Relaxed point defects in AgC6F5 (P-1)

Each is one defect in a periodic cell, named by the atoms that it adds and removes. Nearby atoms may have rearranged, and its site needn't be the most stable one. Unless it was free, the lattice is the bulk crystal's, which may come from another functional.

B in place of one C atom (Ag8BC47F40, charge -1), relaxed in r2SCAN+rVV10:
96
Lattice="10.4883 -0.0953 -0.0672 -0.098 10.6326 -0.5105 4.043 1.4476 11.4255" pbc="T T T"
C 9.744 7.558 -0.164
Ag 0.945 8.991 -0.174
C 2.879 10.075 -0.045
Ag 1.661 1.095 0.13
C 8.311 5.158 0.19
C 5.199 8.49 0.152
F 7.583 4.038 0.325
F 6.305 7.732 0.251
C 5.644 1.602 0.506
C 1.592 5.036 0.531
C 6.781 0.82 0.566
C 0.895 3.864 0.645
C 9.25 7.159 1.077
C 3.373 9.63 1.179
C 8.541 5.989 1.278
C 4.5 8.837 1.298
F 4.944 1.931 1.604
F 1.749 5.815 1.663
F 7.158 0.359 1.788
F 10.857 3.438 1.809
F 9.423 7.957 2.164
F 2.733 9.982 2.329
F 8.026 5.68 2.482
F 4.926 8.386 2.49
F 7.491 2.866 2.645
F 4.455 5.538 2.663
F 9.677 1.245 2.806
F 3.052 3.245 3.005
F 5.252 10.903 3.338
F 1.522 7.764 3.366
F 7.486 9.345 3.522
F 10.564 5.366 3.671
C 7.926 2.42 3.829
C 9.054 1.622 3.944
C 3.914 5.245 3.853
C 3.202 4.074 4.06
C 11.514 7.388 4.523
C 6.775 9.664 4.615
C 5.63 10.437 4.552
C 10.796 6.215 4.68
F 4.815 7.228 4.796
F 6.121 3.516 4.883
C 4.109 6.094 4.934
C 7.233 2.768 4.98
Ag 10.782 10.181 4.981
C 9.552 1.192 5.174
Ag 11.504 2.245 5.269
C 2.675 3.703 5.3
C 11.745 8.281 5.571
Ag 2.924 9.739 5.566
C 4.877 10.788 5.673
Ag 3.649 1.811 5.899
C 10.295 5.897 5.934
F 8.316 8.471 5.945
C 7.201 9.216 5.857
F 9.583 4.768 6.067
C 7.655 2.326 6.226
C 3.579 5.793 6.181
C 8.799 1.553 6.292
C 2.871 4.615 6.337
C 11.244 7.894 6.815
C 5.377 10.345 6.898
C 10.526 6.727 7.023
C 6.508 9.552 7.011
F 3.753 6.659 7.187
F 6.944 2.648 7.315
F 9.179 1.09 7.507
F 12.827 4.266 7.487
F 11.434 8.695 7.889
F 4.745 10.702 8.041
F 6.343 6.181 8.202
F 10.023 6.42 8.226
F 6.942 9.104 8.19
F 9.524 3.596 8.353
F 11.708 1.99 8.503
F 4.976 3.966 8.687
F 3.544 8.494 9.046
F 7.303 11.608 9.044
F 9.523 10.046 9.24
F 12.62 6.11 9.333
C 9.954 3.145 9.542
C 5.905 5.978 9.5
C 11.078 2.345 9.656
C 5.206 4.82 9.749
C 13.563 8.112 10.216
C 8.821 10.384 10.335
C 7.681 11.16 10.269
C 12.854 6.934 10.367
F 6.904 8.095 10.544
F 8.163 4.258 10.598
B 6.194 6.924 10.638
C 9.26 3.499 10.69
Ag 12.843 10.917 10.69
C 11.578 1.903 10.878
Ag 13.521 3.003 10.979
C 4.71 4.408 11.008

B in place of one C atom (Ag8BC47F40, charge +1), loosely relaxed in r2SCAN+rVV10:
96
Lattice="10.4883 -0.0953 -0.0672 -0.098 10.6326 -0.5105 4.043 1.4476 11.4255" pbc="T T T"
C 9.753 7.574 -0.139
Ag 0.912 9.031 -0.077
C 2.852 10.095 0.005
Ag 1.628 1.103 0.155
C 8.307 5.168 0.162
C 5.202 8.552 0.235
F 7.6 4.034 0.265
F 6.319 7.819 0.352
C 6.778 0.851 0.539
C 5.624 1.609 0.458
C 1.597 5.048 0.459
C 0.858 3.886 0.585
C 9.255 7.149 1.096
C 3.37 9.717 1.245
C 8.541 5.975 1.27
C 4.515 8.947 1.377
F 4.922 1.967 1.545
F 1.798 5.885 1.488
F 10.811 3.531 1.734
F 7.161 0.432 1.775
F 9.442 7.925 2.193
F 2.746 10.115 2.385
F 8.046 5.635 2.47
F 7.588 2.916 2.575
F 4.974 8.566 2.582
F 4.36 5.63 2.684
F 9.775 1.341 2.76
F 2.953 3.334 3.003
F 1.587 7.731 3.345
F 10.646 5.333 3.616
F 7.698 9.53 3.609
C 7.947 2.405 3.748
F 5.341 0.469 3.912
C 9.098 1.627 3.886
C 3.86 5.302 3.883
C 3.139 4.133 4.078
C 11.556 7.354 4.495
C 10.848 6.175 4.639
C 5.633 10.622 4.59
B 6.958 9.798 4.661
F 6.024 3.315 4.764
F 4.806 7.26 4.845
C 7.16 2.619 4.868
Ag 10.798 10.142 4.911
C 4.097 6.124 4.977
C 9.554 1.136 5.109
Ag 11.436 2.298 5.29
C 2.631 3.743 5.322
C 11.76 8.25 5.549
Ag 2.919 9.717 5.56
C 4.805 10.833 5.666
Ag 3.553 1.832 5.925
C 10.339 5.846 5.889
F 9.641 4.707 6.019
C 7.515 2.059 6.096
C 7.269 9.23 6.073
C 8.717 1.351 6.2
C 3.601 5.795 6.231
F 8.365 8.506 6.3
C 2.872 4.627 6.377
C 11.252 7.855 6.791
C 5.302 10.334 6.884
C 10.551 6.674 6.986
C 6.435 9.495 7.113
F 6.741 2.255 7.164
F 3.839 6.628 7.256
F 9.067 0.896 7.419
F 12.861 4.248 7.535
F 11.419 8.659 7.864
F 4.689 10.712 7.993
F 10.038 6.346 8.178
F 9.439 3.396 8.276
F 6.658 9.065 8.347
F 6.524 6.278 8.364
F 11.678 1.864 8.481
F 5.071 4.028 8.646
F 3.566 8.547 9.062
F 7.255 11.552 9.086
F 12.628 6.15 9.3
F 9.486 10.022 9.308
C 9.908 3.036 9.482
C 11.057 2.274 9.618
C 5.975 5.982 9.554
C 5.232 4.826 9.733
C 13.564 8.147 10.223
C 12.851 6.968 10.34
C 7.646 11.146 10.324
C 8.799 10.384 10.402
F 8.099 4.159 10.505
C 9.223 3.436 10.623
F 6.944 7.913 10.552
C 6.194 6.807 10.651
Ag 12.809 10.911 10.718
C 11.578 1.906 10.86
Ag 13.515 2.989 10.927
C 4.689 4.437 10.96

B in place of one C atom (Ag8BC47F40, atomic moments summing to 0.6 μB), loosely relaxed in r2SCAN+rVV10:
96
Lattice="10.4883 -0.0953 -0.0672 -0.098 10.6326 -0.5105 4.043 1.4476 11.4255" pbc="T T T"
C 9.748 7.554 -0.151
Ag 0.916 9.019 -0.124
C 2.856 10.087 -0.009
Ag 1.616 1.091 0.144
C 8.29 5.164 0.174
C 5.188 8.54 0.231
F 7.574 4.035 0.283
F 6.305 7.804 0.35
C 1.611 5.044 0.449
C 6.772 0.843 0.546
C 5.62 1.605 0.46
C 0.868 3.886 0.583
C 9.252 7.149 1.09
C 3.349 9.686 1.233
C 8.529 5.981 1.271
C 4.488 8.909 1.371
F 4.91 1.957 1.543
F 1.82 5.882 1.479
F 10.82 3.531 1.731
F 7.145 0.411 1.775
F 9.452 7.925 2.181
F 2.703 10.067 2.364
F 8.028 5.656 2.472
F 7.538 2.89 2.588
F 4.92 8.498 2.571
F 4.383 5.6 2.687
F 9.738 1.305 2.77
F 2.96 3.329 2.99
F 1.567 7.732 3.333
F 5.212 11.038 3.386
F 10.635 5.339 3.599
F 7.644 9.368 3.571
C 7.937 2.413 3.773
C 9.073 1.63 3.906
C 3.869 5.286 3.885
C 3.142 4.121 4.074
C 11.545 7.359 4.489
C 10.84 6.178 4.628
B 6.89 9.666 4.633
C 5.608 10.517 4.581
F 6.065 3.408 4.802
C 7.199 2.697 4.912
F 4.821 7.236 4.852
Ag 10.775 10.155 4.946
C 4.104 6.109 4.978
C 9.543 1.166 5.134
Ag 11.461 2.243 5.294
C 2.627 3.726 5.311
C 11.757 8.256 5.536
Ag 2.901 9.754 5.53
C 4.824 10.819 5.68
Ag 3.587 1.829 5.9
C 10.336 5.847 5.877
F 9.638 4.708 6.003
C 7.238 9.191 6.047
C 8.748 1.469 6.238
C 7.588 2.22 6.157
C 3.597 5.782 6.227
F 8.335 8.442 6.302
C 2.868 4.614 6.36
C 11.254 7.856 6.775
C 5.311 10.356 6.914
C 10.554 6.676 6.969
C 6.449 9.538 7.107
F 6.83 2.473 7.234
F 3.831 6.613 7.256
F 9.099 0.981 7.451
F 12.854 4.241 7.52
F 11.419 8.656 7.856
F 4.667 10.731 8.04
F 10.043 6.35 8.166
F 9.486 3.464 8.283
F 6.522 6.271 8.355
F 6.723 9.126 8.353
F 11.71 1.901 8.49
F 5.056 4.036 8.641
F 3.555 8.505 9.059
F 7.294 11.598 9.082
F 12.618 6.116 9.317
F 9.518 10.043 9.31
C 9.932 3.069 9.484
C 5.976 5.979 9.546
C 11.074 2.297 9.622
C 5.228 4.826 9.728
C 13.552 8.121 10.219
C 7.663 11.159 10.311
C 12.837 6.945 10.351
C 8.811 10.392 10.396
F 8.112 4.171 10.505
F 6.961 7.905 10.541
C 9.236 3.445 10.624
C 6.204 6.804 10.64
Ag 12.813 10.913 10.712
C 11.576 1.912 10.865
Ag 13.522 2.978 10.95
C 4.69 4.442 10.958
